Relaxed structures from a DFT study of NbHCp2 adsorbed on Si-terminated NbSi2(10-12)

They can include metastable forms and reference structures, such as a clean host or a free molecule. Learned potentials proposed many of the starting structures, and made any amorphous part.

A slab (C10H11Nb37Si80), relaxed in rev-vdW-DF2 with the first 60 atoms held:
138
Lattice="14.3393 0 0 -1.4309 14.2677 0 0 0 25" pbc="T T F"
Si 10.837 1.617 6
Si 6.56 2.243 6.037
Si -0.275 5.184 6
Si 9.787 5.81 6.037
Si 2.952 8.751 6
Si 13.014 9.377 6.037
Si 6.179 12.318 6
Si 1.902 12.944 6.037
Si 13.782 0.504 6.487
Si 2.67 4.071 6.487
Si 5.897 7.638 6.487
Si 9.124 11.205 6.487
Nb 8.364 0.541 6.881
Si 4.105 1.081 6.863
Nb 11.592 4.108 6.881
Si 7.332 4.648 6.863
Nb 0.479 7.675 6.881
Si 10.559 8.215 6.863
Nb 3.706 11.241 6.881
Si -0.553 11.782 6.863
Nb 0.284 2.986 7.313
Nb 3.511 6.553 7.313
Nb 6.738 10.12 7.313
Nb 9.965 13.687 7.313
Nb 1.702 0.082 7.744
Nb 4.929 3.648 7.744
Nb 8.156 7.215 7.744
Nb 11.384 10.782 7.744
Si 9.119 3.031 7.763
Si 12.346 6.598 7.763
Si 1.234 10.165 7.763
Si 4.461 13.732 7.763
Si 12.238 1.901 8.138
Si 1.126 5.468 8.138
Si 4.353 9.035 8.138
Si 7.58 12.602 8.138
Si 6.803 2.023 8.588
Si 2.526 2.649 8.626
Si 10.03 5.59 8.588
Si 5.753 6.216 8.626
Si 13.257 9.157 8.588
Si 8.981 9.783 8.626
Si 2.145 12.724 8.588
Si 12.208 13.35 8.626
Si 9.748 0.911 9.076
Si 12.975 4.478 9.076
Si 1.863 8.045 9.076
Si 5.09 11.611 9.076
Nb 4.331 0.947 9.47
Si 0.071 1.487 9.451
Nb 7.558 4.514 9.47
Si 3.298 5.054 9.451
Nb 10.785 8.081 9.47
Si 6.525 8.621 9.451
Nb -0.327 11.648 9.47
Si 9.753 12.188 9.451
Nb 10.589 3.393 9.901
Nb -0.523 6.959 9.901
Nb 2.704 10.526 9.901
Nb 5.931 14.093 9.901
Nb 12.003 0.497 10.302
Si 5.083 3.431 10.318
Nb 0.894 4.062 10.31
Si 8.311 6.994 10.322
Nb 4.122 7.631 10.312
Si 11.536 10.552 10.316
Nb 7.347 11.192 10.305
Si 0.438 14.128 10.325
Si 8.229 2.311 10.705
Si 11.446 5.876 10.71
Si 0.334 9.438 10.706
Si 3.561 12.985 10.755
Si 2.721 2.426 11.238
Si 12.835 3.076 11.182
Si 5.954 5.998 11.246
Si 1.723 6.639 11.187
Si 4.948 10.222 11.197
Si 12.386 13.114 11.195
Si 8.181 13.756 11.154
Si 9.181 9.563 11.255
Si 5.714 1.343 11.71
Si 8.933 4.896 11.709
Si 12.16 8.457 11.707
Si 1.062 12.034 11.734
Nb 0.295 1.384 12.03
Nb 3.532 4.953 12.029
Nb 6.763 8.516 12.027
Nb 9.993 12.083 12.032
Si 10.471 1.906 12.208
Si 13.688 5.462 12.208
Si 2.584 9.022 12.206
Si 5.794 12.616 12.211
Nb 3.346 0.218 12.422
Nb 6.582 3.773 12.404
Nb 9.809 7.339 12.406
Nb 13.034 10.902 12.389
Nb 7.994 0.907 12.837
Si 12.276 0.235 12.934
Nb 11.19 4.456 12.861
Nb 0.074 8.008 12.858
Si 7.623 10.949 12.922
Si 1.165 3.772 12.953
Si 4.399 7.311 12.95
Nb 3.308 11.574 12.986
Si -0.565 13.348 13.145
Si 4.184 2.681 13.179
Si 7.423 6.212 13.204
Si 10.657 9.769 13.209
Si 8.263 13.391 13.541
Si 12.786 2.597 13.578
Si 8.925 3.294 13.604
Si 1.642 6.116 13.579
Si 12.144 6.858 13.601
Si 4.886 9.634 13.556
Si 1.002 10.371 13.561
Si 4.279 14.058 13.639
H 2.582 0.641 14.662
H 6.173 11.9 14.973
H 2.987 11.765 15.056
C 2.978 0.227 15.593
H 0.547 12.497 15.742
C 5.74 12.22 15.916
Nb 3.591 13.243 16.007
H 7.982 0.031 16.147
C 1.157 13.272 16.201
H 4.196 1.959 16.335
C 3.785 0.967 16.509
C 5.94 13.49 16.534
H 4.613 10.396 16.579
C 4.934 11.415 16.777
C 1.708 13.245 17.503
C 3.86 0.197 17.701
C 5.229 13.477 17.761
C 4.62 12.195 17.915
H 1.579 12.446 18.229
H 6.617 0.029 18.472
H 4.362 0.492 18.617
H 4.011 11.877 18.758

A slab (C10H11Nb37Si80), relaxed in rev-vdW-DF2 with the first 60 atoms held:
138
Lattice="14.3393 0 0 -1.4309 14.2677 0 0 0 25" pbc="T T F"
Si 10.837 1.617 6
Si 6.56 2.243 6.037
Si -0.275 5.184 6
Si 9.787 5.81 6.037
Si 2.952 8.751 6
Si 13.014 9.377 6.037
Si 6.179 12.318 6
Si 1.902 12.944 6.037
Si 13.782 0.504 6.487
Si 2.67 4.071 6.487
Si 5.897 7.638 6.487
Si 9.124 11.205 6.487
Nb 8.364 0.541 6.881
Si 4.105 1.081 6.863
Nb 11.592 4.108 6.881
Si 7.332 4.648 6.863
Nb 0.479 7.675 6.881
Si 10.559 8.215 6.863
Nb 3.706 11.241 6.881
Si -0.553 11.782 6.863
Nb 0.284 2.986 7.313
Nb 3.511 6.553 7.313
Nb 6.738 10.12 7.313
Nb 9.965 13.687 7.313
Nb 1.702 0.082 7.744
Nb 4.929 3.648 7.744
Nb 8.156 7.215 7.744
Nb 11.384 10.782 7.744
Si 9.119 3.031 7.763
Si 12.346 6.598 7.763
Si 1.234 10.165 7.763
Si 4.461 13.732 7.763
Si 12.238 1.901 8.138
Si 1.126 5.468 8.138
Si 4.353 9.035 8.138
Si 7.58 12.602 8.138
Si 6.803 2.023 8.588
Si 2.526 2.649 8.626
Si 10.03 5.59 8.588
Si 5.753 6.216 8.626
Si 13.257 9.157 8.588
Si 8.981 9.783 8.626
Si 2.145 12.724 8.588
Si 12.208 13.35 8.626
Si 9.748 0.911 9.076
Si 12.975 4.478 9.076
Si 1.863 8.045 9.076
Si 5.09 11.611 9.076
Nb 4.331 0.947 9.47
Si 0.071 1.487 9.451
Nb 7.558 4.514 9.47
Si 3.298 5.054 9.451
Nb 10.785 8.081 9.47
Si 6.525 8.621 9.451
Nb -0.327 11.648 9.47
Si 9.753 12.188 9.451
Nb 10.589 3.393 9.901
Nb -0.523 6.959 9.901
Nb 2.704 10.526 9.901
Nb 5.931 14.093 9.901
Nb 12.01 0.499 10.309
Si 5.082 3.424 10.314
Nb 0.887 4.056 10.3
Si 8.313 6.999 10.319
Nb 4.125 7.629 10.302
Si 11.536 10.571 10.321
Nb 7.348 11.195 10.306
Si 0.425 14.127 10.323
Si 8.223 2.306 10.707
Si 0.339 9.438 10.704
Si 3.561 13.008 10.71
Si 11.451 5.864 10.753
Si 1.723 6.609 11.138
Si 5.954 5.999 11.243
Si 9.179 9.566 11.249
Si 4.952 10.204 11.179
Si 8.182 13.774 11.179
Si 2.727 2.431 11.255
Si 12.826 3.092 11.282
Si 12.412 13.136 11.257
Si 5.701 1.328 11.708
Si 8.965 4.907 11.696
Si 12.164 8.477 11.68
Si 1.047 12.03 11.707
Nb 0.316 1.384 12.031
Nb 3.543 4.954 12.034
Nb 6.756 8.514 12.039
Nb 9.987 12.081 12.038
Si 10.483 1.885 12.202
Si 13.677 5.471 12.199
Si 2.583 9.041 12.213
Si 5.8 12.597 12.2
Nb 3.354 0.205 12.408
Nb 6.577 3.775 12.386
Nb 9.804 7.35 12.409
Nb 13.036 10.908 12.407
Nb 7.956 0.871 12.847
Si 12.273 0.232 12.919
Si 1.183 3.846 12.897
Si 4.391 7.396 12.932
Nb 0.082 8.038 12.85
Si 7.621 10.893 12.944
Nb 3.302 11.588 12.863
Nb 11.2 4.456 13.003
Si 4.196 2.635 13.213
Si 7.436 6.196 13.193
Si 10.649 9.771 13.207
Si -0.452 13.339 13.214
Si 8.87 3.285 13.512
Si 1.907 6.396 13.533
Si 12.135 6.928 13.585
Si 4.936 9.767 13.581
Si 1.03 10.439 13.605
Si 8.077 13.23 13.558
Si 4.26 13.991 13.602
Si 12.933 2.484 13.763
H -0.237 5.495 14.84
H 10.187 1.371 14.893
H 11.145 4.574 15.075
H 0.978 3.251 15.756
C -0.419 5.019 15.795
C 10.566 1.691 15.859
Nb 12.218 3.399 16.083
H 12.293 0.285 16.168
C 0.224 3.836 16.277
C 11.686 1.111 16.531
H 9.122 3.294 16.461
C 9.984 2.675 16.701
H 12.449 6.42 16.739
C 13.065 5.527 16.814
C -0.253 3.616 17.595
C 11.789 1.757 17.791
C 10.749 2.732 17.889
C 13.165 4.655 17.924
H 0.053 2.803 18.247
H 12.521 1.536 18.562
H 10.563 3.388 18.735
H 12.632 4.756 18.865

A slab (C10H11Nb37Si80), relaxed in rev-vdW-DF2 with the first 60 atoms held:
138
Lattice="14.3393 0 0 -1.4309 14.2677 0 0 0 25" pbc="T T F"
Si 10.837 1.617 6
Si 6.56 2.243 6.037
Si -0.275 5.184 6
Si 9.787 5.81 6.037
Si 2.952 8.751 6
Si 13.014 9.377 6.037
Si 6.179 12.318 6
Si 1.902 12.944 6.037
Si 13.782 0.504 6.487
Si 2.67 4.071 6.487
Si 5.897 7.638 6.487
Si 9.124 11.205 6.487
Nb 8.364 0.541 6.881
Si 4.105 1.081 6.863
Nb 11.592 4.108 6.881
Si 7.332 4.648 6.863
Nb 0.479 7.675 6.881
Si 10.559 8.215 6.863
Nb 3.706 11.241 6.881
Si -0.553 11.782 6.863
Nb 0.284 2.986 7.313
Nb 3.511 6.553 7.313
Nb 6.738 10.12 7.313
Nb 9.965 13.687 7.313
Nb 1.702 0.082 7.744
Nb 4.929 3.648 7.744
Nb 8.156 7.215 7.744
Nb 11.384 10.782 7.744
Si 9.119 3.031 7.763
Si 12.346 6.598 7.763
Si 1.234 10.165 7.763
Si 4.461 13.732 7.763
Si 12.238 1.901 8.138
Si 1.126 5.468 8.138
Si 4.353 9.035 8.138
Si 7.58 12.602 8.138
Si 6.803 2.023 8.588
Si 2.526 2.649 8.626
Si 10.03 5.59 8.588
Si 5.753 6.216 8.626
Si 13.257 9.157 8.588
Si 8.981 9.783 8.626
Si 2.145 12.724 8.588
Si 12.208 13.35 8.626
Si 9.748 0.911 9.076
Si 12.975 4.478 9.076
Si 1.863 8.045 9.076
Si 5.09 11.611 9.076
Nb 4.331 0.947 9.47
Si 0.071 1.487 9.451
Nb 7.558 4.514 9.47
Si 3.298 5.054 9.451
Nb 10.785 8.081 9.47
Si 6.525 8.621 9.451
Nb -0.327 11.648 9.47
Si 9.753 12.188 9.451
Nb 10.589 3.393 9.901
Nb -0.523 6.959 9.901
Nb 2.704 10.526 9.901
Nb 5.931 14.093 9.901
Nb 12.008 0.498 10.312
Si 5.067 3.418 10.303
Nb 0.891 4.06 10.309
Si 8.336 7.01 10.349
Nb 4.121 7.634 10.297
Si 11.529 10.571 10.322
Nb 7.35 11.194 10.315
Si 0.426 14.126 10.322
Si 8.226 2.283 10.704
Si 11.453 5.872 10.75
Si 0.332 9.443 10.698
Si 3.564 13.006 10.71
Si 12.832 3.078 11.172
Si 1.726 6.634 11.169
Si 4.946 10.209 11.178
Si 8.178 13.776 11.198
Si 2.723 2.429 11.258
Si 5.907 5.999 11.257
Si 9.183 9.536 11.266
Si 12.405 13.13 11.251
Si 9.012 4.828 11.649
Si 5.706 1.317 11.705
Si 12.164 8.483 11.675
Si 1.049 12.028 11.703
Nb 0.307 1.377 12.027
Nb 3.535 4.948 12.033
Nb 6.748 8.519 12.029
Nb 9.981 12.075 12.037
Si 13.703 5.457 12.211
Si 2.575 9.046 12.215
Si 5.802 12.602 12.223
Si 10.421 1.944 12.27
Nb 6.58 3.753 12.331
Nb 3.356 0.203 12.405
Nb 13.031 10.908 12.411
Nb 9.818 7.314 12.558
Nb 0.096 8.031 12.845
Si 12.236 0.195 12.941
Nb 7.96 0.9 12.868
Si 1.166 3.796 12.948
Nb 11.211 4.485 12.941
Si 4.345 7.388 12.92
Nb 3.302 11.594 12.864
Si 7.62 10.899 12.961
Si 7.555 6.171 13.062
Si 4.22 2.644 13.201
Si 10.647 9.789 13.223
Si -0.452 13.344 13.2
Si 12.812 2.519 13.52
Si 12.22 6.954 13.545
Si 1.705 6.175 13.566
Si 4.936 9.763 13.577
Si 1.032 10.445 13.604
Si 8.096 13.268 13.586
Si 4.262 14.005 13.61
Si 8.758 3.411 13.703
H 5.757 5.985 14.653
H 9.485 6.951 14.709
H 12.073 4.625 14.885
C 6.491 5.968 15.462
C 11.194 4.748 15.565
Nb 8.921 5.395 15.583
H 7.194 8.095 15.571
H 10.507 2.619 15.842
C 7.14 7.107 16.025
C 10.528 3.645 16.204
H 6.263 3.86 16.207
C 6.691 4.851 16.336
H 11.543 6.865 16.26
C 11.09 5.891 16.435
C 7.693 6.72 17.262
C 10.003 4.116 17.421
C 7.399 5.342 17.469
C 10.366 5.488 17.573
H 8.24 7.375 17.934
H 9.442 3.517 18.133
H 7.637 4.772 18.36
H 10.124 6.115 18.425

A slab (C10H11Nb37Si80), relaxed in rev-vdW-DF2 with the first 60 atoms held:
138
Lattice="14.3393 0 0 -1.4309 14.2677 0 0 0 25" pbc="T T F"
Si 10.837 1.617 6
Si 6.56 2.243 6.037
Si -0.275 5.184 6
Si 9.787 5.81 6.037
Si 2.952 8.751 6
Si 13.014 9.377 6.037
Si 6.179 12.318 6
Si 1.902 12.944 6.037
Si 13.782 0.504 6.487
Si 2.67 4.071 6.487
Si 5.897 7.638 6.487
Si 9.124 11.205 6.487
Nb 8.364 0.541 6.881
Si 4.105 1.081 6.863
Nb 11.592 4.108 6.881
Si 7.332 4.648 6.863
Nb 0.479 7.675 6.881
Si 10.559 8.215 6.863
Nb 3.706 11.241 6.881
Si -0.553 11.782 6.863
Nb 0.284 2.986 7.313
Nb 3.511 6.553 7.313
Nb 6.738 10.12 7.313
Nb 9.965 13.687 7.313
Nb 1.702 0.082 7.744
Nb 4.929 3.648 7.744
Nb 8.156 7.215 7.744
Nb 11.384 10.782 7.744
Si 9.119 3.031 7.763
Si 12.346 6.598 7.763
Si 1.234 10.165 7.763
Si 4.461 13.732 7.763
Si 12.238 1.901 8.138
Si 1.126 5.468 8.138
Si 4.353 9.035 8.138
Si 7.58 12.602 8.138
Si 6.803 2.023 8.588
Si 2.526 2.649 8.626
Si 10.03 5.59 8.588
Si 5.753 6.216 8.626
Si 13.257 9.157 8.588
Si 8.981 9.783 8.626
Si 2.145 12.724 8.588
Si 12.208 13.35 8.626
Si 9.748 0.911 9.076
Si 12.975 4.478 9.076
Si 1.863 8.045 9.076
Si 5.09 11.611 9.076
Nb 4.331 0.947 9.47
Si 0.071 1.487 9.451
Nb 7.558 4.514 9.47
Si 3.298 5.054 9.451
Nb 10.785 8.081 9.47
Si 6.525 8.621 9.451
Nb -0.327 11.648 9.47
Si 9.753 12.188 9.451
Nb 10.589 3.393 9.901
Nb -0.523 6.959 9.901
Nb 2.704 10.526 9.901
Nb 5.931 14.093 9.901
Nb 12 0.5 10.308
Si 5.08 3.437 10.322
Nb 0.894 4.068 10.312
Si 8.314 6.99 10.319
Nb 4.123 7.632 10.303
Si 11.538 10.553 10.321
Nb 7.347 11.198 10.31
Si 0.435 14.115 10.318
Si 8.223 2.307 10.709
Si 11.447 5.873 10.71
Si 0.343 9.429 10.711
Si 3.564 12.989 10.751
Si 2.727 2.432 11.239
Si 12.833 3.08 11.185
Si 1.729 6.651 11.198
Si 4.94 10.201 11.159
Si 12.369 13.107 11.196
Si 8.178 13.771 11.179
Si 5.95 5.998 11.258
Si 9.18 9.565 11.254
Si 5.715 1.346 11.679
Si 8.934 4.894 11.707
Si 12.161 8.456 11.703
Si 1.098 11.979 11.761
Nb 0.299 1.39 12.024
Nb 3.53 4.948 12.033
Nb 6.773 8.514 12.02
Nb 9.987 12.084 12.038
Si 10.462 1.905 12.214
Si 13.686 5.463 12.215
Si 2.531 9.08 12.24
Si 5.798 12.609 12.224
Nb 3.36 0.213 12.386
Nb 6.58 3.774 12.409
Nb 9.807 7.338 12.401
Nb 13.039 10.9 12.396
Si 12.273 0.227 12.944
Nb 7.963 0.892 12.862
Nb 11.188 4.453 12.864
Si 4.38 7.376 12.911
Nb 0.07 8.021 12.85
Si 7.613 10.953 12.937
Si 1.174 3.76 12.957
Nb 3.337 11.597 13.027
Si -0.523 13.363 13.086
Si 4.182 2.636 13.203
Si 7.438 6.205 13.205
Si 10.674 9.775 13.199
Si 5.066 9.787 13.513
Si 12.787 2.589 13.579
Si 8.917 3.302 13.605
Si 1.603 6.093 13.577
Si 12.143 6.86 13.6
Si 8.177 13.337 13.579
Si 4.257 14.08 13.588
Si 0.909 10.418 13.82
H 2.976 8.416 14.925
H 1.399 13.982 14.937
H 3.496 11.762 15.073
H -0.74 12.523 15.75
C 2.826 8.887 15.892
C 1.322 13.417 15.861
Nb 2.064 11.148 16.105
H 0.694 8.342 16.34
C 0.189 12.667 16.295
H 4.835 9.771 16.356
C 1.607 8.851 16.638
C 3.81 9.568 16.66
C 2.307 13.411 16.891
H 3.272 13.91 16.852
C 0.482 12.192 17.598
C 1.851 9.527 17.863
C 3.208 9.974 17.873
C 1.778 12.659 17.968
H -0.183 11.59 18.211
H 1.134 9.667 18.666
H 3.701 10.516 18.675
H 2.276 12.465 18.914

A slab (C10H11Nb37Si80), relaxed in rev-vdW-DF2 with the first 60 atoms held:
138
Lattice="14.3393 0 0 -1.4309 14.2677 0 0 0 25" pbc="T T F"
Si 10.837 1.617 6
Si 6.56 2.243 6.037
Si -0.275 5.184 6
Si 9.787 5.81 6.037
Si 2.952 8.751 6
Si 13.014 9.377 6.037
Si 6.179 12.318 6
Si 1.902 12.944 6.037
Si 13.782 0.504 6.487
Si 2.67 4.071 6.487
Si 5.897 7.638 6.487
Si 9.124 11.205 6.487
Nb 8.364 0.541 6.881
Si 4.105 1.081 6.863
Nb 11.592 4.108 6.881
Si 7.332 4.648 6.863
Nb 0.479 7.675 6.881
Si 10.559 8.215 6.863
Nb 3.706 11.241 6.881
Si -0.553 11.782 6.863
Nb 0.284 2.986 7.313
Nb 3.511 6.553 7.313
Nb 6.738 10.12 7.313
Nb 9.965 13.687 7.313
Nb 1.702 0.082 7.744
Nb 4.929 3.648 7.744
Nb 8.156 7.215 7.744
Nb 11.384 10.782 7.744
Si 9.119 3.031 7.763
Si 12.346 6.598 7.763
Si 1.234 10.165 7.763
Si 4.461 13.732 7.763
Si 12.238 1.901 8.138
Si 1.126 5.468 8.138
Si 4.353 9.035 8.138
Si 7.58 12.602 8.138
Si 6.803 2.023 8.588
Si 2.526 2.649 8.626
Si 10.03 5.59 8.588
Si 5.753 6.216 8.626
Si 13.257 9.157 8.588
Si 8.981 9.783 8.626
Si 2.145 12.724 8.588
Si 12.208 13.35 8.626
Si 9.748 0.911 9.076
Si 12.975 4.478 9.076
Si 1.863 8.045 9.076
Si 5.09 11.611 9.076
Nb 4.331 0.947 9.47
Si 0.071 1.487 9.451
Nb 7.558 4.514 9.47
Si 3.298 5.054 9.451
Nb 10.785 8.081 9.47
Si 6.525 8.621 9.451
Nb -0.327 11.648 9.47
Si 9.753 12.188 9.451
Nb 10.589 3.393 9.901
Nb -0.523 6.959 9.901
Nb 2.704 10.526 9.901
Nb 5.931 14.093 9.901
Nb 12 0.498 10.312
Si 5.07 3.428 10.324
Nb 0.889 4.062 10.305
Si 8.325 7.005 10.317
Si 11.532 10.555 10.317
Nb 7.356 11.186 10.311
Si 0.43 14.14 10.331
Nb 4.135 7.656 10.415
Si 8.218 2.301 10.743
Si 11.441 5.877 10.708
Si 0.308 9.442 10.706
Si 3.569 12.995 10.72
Si 6.03 5.977 11.133
Si 2.728 2.427 11.241
Si 12.831 3.065 11.178
Si 1.736 6.642 11.207
Si 9.205 9.569 11.248
Si 4.985 10.238 11.169
Si 12.408 13.142 11.232
Si 8.182 13.762 11.171
Si 5.718 1.367 11.667
Si 8.951 4.898 11.658
Si 12.145 8.471 11.719
Si 1.068 12.07 11.711
Nb 0.303 1.385 12.041
Nb 3.53 4.932 12.018
Nb 6.805 8.501 12.014
Nb 9.996 12.081 12.04
Si 2.464 9.003 12.108
Si 10.455 1.894 12.23
Si 13.678 5.459 12.197
Si 5.844 12.577 12.15
Nb 3.382 0.234 12.429
Nb 6.566 3.783 12.421
Nb 9.801 7.338 12.408
Nb 13.024 10.926 12.394
Si 12.279 0.233 12.947
Si 1.15 3.758 12.947
Nb 11.187 4.45 12.862
Nb 0.051 7.985 12.865
Nb 3.303 11.543 12.907
Nb 7.941 0.885 12.958
Si 7.631 10.901 12.969
Si 4.895 6.866 13.143
Si 4.194 2.726 13.243
Si 7.409 6.206 13.242
Si 10.637 9.77 13.233
Si -0.502 13.36 13.205
Si 4.604 9.227 13.328
Si 0.965 10.357 13.471
Si 12.792 2.597 13.576
Si 8.91 3.362 13.575
Si 1.603 6.078 13.585
Si 12.125 6.847 13.6
Si 8.208 13.292 13.567
Si 4.21 13.799 13.6
H 7.646 1.271 14.828
Nb 5.827 1.7 14.948
C 4.062 12.287 15.178
H 5.042 11.827 15.326
H 5.401 4.814 15.361
C 2.838 11.535 15.351
H 2.85 10.476 15.614
C 3.822 13.696 15.747
C 1.84 12.455 15.867
C 5.569 3.929 15.968
H 0.796 12.194 16.037
H 7.799 3.814 16.077
C 2.395 13.675 16.119
C 6.83 3.401 16.349
H 3.482 3.249 16.427
H 3.267 0.271 16.477
C 4.555 3.101 16.532
H 4.564 13.905 16.532
C 6.604 2.239 17.145
C 5.197 2.068 17.265
H 7.373 1.619 17.602
H 4.702 1.279 17.823
